Relaxed structures from a DFT study of interstitial He at the coherent twin boundary on (112) in Ta (Im-3m)

They can include metastable forms and reference structures, such as a clean host or a free molecule. Learned potentials proposed many of the starting structures, and made any amorphous part.

A guest at one site (HeTa156), relaxed in r2SCAN with the slip held:
157
Lattice="0 -9.348 0 8.5867 4.674 0 0 0 35.1495" pbc="T T T"
Ta 0.388 -6.987 0.568
Ta 3.479 -6.97 0.586
Ta 0.492 -2.367 0.648
Ta 3.369 -2.397 0.641
Ta 6.215 -2.34 0.646
Ta 6.235 2.338 0.648
He 1.934 -7.829 1.655
Ta 2.417 -4.707 2.015
Ta 5.276 -4.685 2.013
Ta 8.1 -4.716 2
Ta 2.461 -0.242 2.044
Ta 5.279 -0.007 2.013
Ta 8.126 -0.015 2
Ta 1.45 -2.395 3.377
Ta 4.325 -2.348 3.366
Ta 7.186 -2.349 3.359
Ta 4.339 2.338 3.381
Ta 7.174 2.329 3.363
Ta 1.431 -6.971 3.497
Ta 0.493 -4.664 4.737
Ta 3.372 -4.674 4.725
Ta 6.23 -4.666 4.715
Ta 0.496 -0.008 4.71
Ta 3.369 -0.006 4.727
Ta 6.218 0.001 4.713
Ta 2.397 -6.998 6.094
Ta 2.401 -2.334 6.079
Ta 5.258 -2.331 6.072
Ta 8.122 -2.328 6.072
Ta 5.26 2.348 6.072
Ta 8.12 2.347 6.073
Ta 1.445 -4.66 7.394
Ta 4.312 -4.663 7.383
Ta 7.171 -4.665 7.378
Ta 1.443 0.003 7.379
Ta 4.306 0.004 7.377
Ta 7.167 0.009 7.378
Ta 0.584 -7.004 8.781
Ta 3.447 -7.004 8.782
Ta 0.587 -2.33 8.785
Ta 3.45 -2.331 8.785
Ta 6.312 -2.33 8.774
Ta 6.311 2.345 8.779
Ta 2.018 -4.671 10.134
Ta 4.88 -4.671 10.13
Ta 7.741 -4.672 10.129
Ta 2.017 0.002 10.129
Ta 4.879 0.003 10.126
Ta 7.74 0.003 10.127
Ta 0.012 -7.011 11.529
Ta 2.875 -7.011 11.53
Ta 0.011 -2.338 11.53
Ta 2.874 -2.335 11.531
Ta 5.736 -2.336 11.528
Ta 5.736 2.337 11.528
Ta 0.962 -4.676 12.837
Ta 3.824 -4.675 12.836
Ta 6.686 -4.676 12.835
Ta 0.962 -0.002 12.836
Ta 3.824 -0.002 12.835
Ta 6.686 -0.002 12.834
Ta 1.927 -7.014 14.188
Ta 1.928 -2.339 14.189
Ta 4.79 -2.339 14.188
Ta 7.652 -2.34 14.187
Ta 4.79 2.334 14.187
Ta 7.652 2.334 14.187
Ta 0.024 -4.678 15.536
Ta 2.886 -4.677 15.536
Ta 5.749 -4.677 15.535
Ta 0.024 -0.003 15.536
Ta 2.886 -0.003 15.536
Ta 5.749 -0.003 15.535
Ta 0.978 -7.014 16.883
Ta 3.841 -7.014 16.883
Ta 0.978 -2.34 16.883
Ta 3.84 -2.34 16.884
Ta 6.702 -2.34 16.883
Ta 6.703 2.334 16.883
Ta 1.927 -4.677 18.232
Ta 4.789 -4.677 18.231
Ta 7.651 -4.677 18.231
Ta 1.927 -0.003 18.232
Ta 4.789 -0.003 18.232
Ta 7.651 -0.003 18.231
Ta 0.013 -7.013 19.58
Ta 2.876 -7.014 19.58
Ta 0.013 -2.339 19.58
Ta 2.876 -2.339 19.581
Ta 5.738 -2.339 19.58
Ta 5.738 2.335 19.58
Ta 0.967 -4.675 20.928
Ta 3.83 -4.675 20.928
Ta 6.692 -4.675 20.928
Ta 0.967 -0.001 20.928
Ta 3.829 -0.001 20.928
Ta 6.692 -0.002 20.928
Ta 1.926 -7.011 22.276
Ta 1.926 -2.337 22.276
Ta 4.788 -2.337 22.276
Ta 7.65 -2.337 22.276
Ta 4.788 2.337 22.276
Ta 7.65 2.337 22.275
Ta 0.029 -4.672 23.628
Ta 2.891 -4.672 23.628
Ta 5.753 -4.672 23.628
Ta 0.028 0.002 23.629
Ta 2.891 0.002 23.628
Ta 5.753 0.002 23.628
Ta 0.978 -7.006 24.934
Ta 3.841 -7.006 24.934
Ta 0.979 -2.332 24.933
Ta 3.842 -2.331 24.934
Ta 6.703 -2.332 24.934
Ta 6.703 2.342 24.934
Ta 1.833 -4.666 26.333
Ta 4.696 -4.665 26.335
Ta 7.559 -4.666 26.337
Ta 1.835 0.008 26.334
Ta 4.697 0.01 26.335
Ta 7.559 0.008 26.333
Ta 0.401 -6.998 27.682
Ta 3.262 -6.997 27.682
Ta 0.401 -2.325 27.679
Ta 3.264 -2.323 27.681
Ta 6.126 -2.322 27.682
Ta 6.124 2.351 27.68
Ta 2.406 -4.658 29.08
Ta 5.269 -4.657 29.081
Ta 8.131 -4.66 29.084
Ta 2.406 0.015 29.083
Ta 5.268 0.015 29.085
Ta 8.132 0.014 29.082
Ta 1.461 -6.997 30.391
Ta 4.318 -6.993 30.389
Ta 1.455 -2.327 30.384
Ta 4.317 -2.321 30.387
Ta 7.181 -2.319 30.389
Ta 7.177 2.352 30.389
Ta 0.491 -4.664 31.74
Ta 3.352 -4.664 31.738
Ta 6.216 -4.665 31.741
Ta 0.493 0.003 31.732
Ta 3.352 0.01 31.743
Ta 6.215 0.016 31.743
Ta 2.399 -7.015 33.095
Ta 2.389 -2.345 33.082
Ta 5.252 -2.325 33.086
Ta 8.11 -2.33 33.077
Ta 5.262 2.346 33.098
Ta 8.119 2.338 33.082
Ta 1.435 -4.681 34.444
Ta 4.325 -4.666 34.433
Ta 7.176 -4.675 34.438
Ta 1.428 -0.045 34.409
Ta 4.3 -0.005 34.445
Ta 7.16 -0.004 34.439
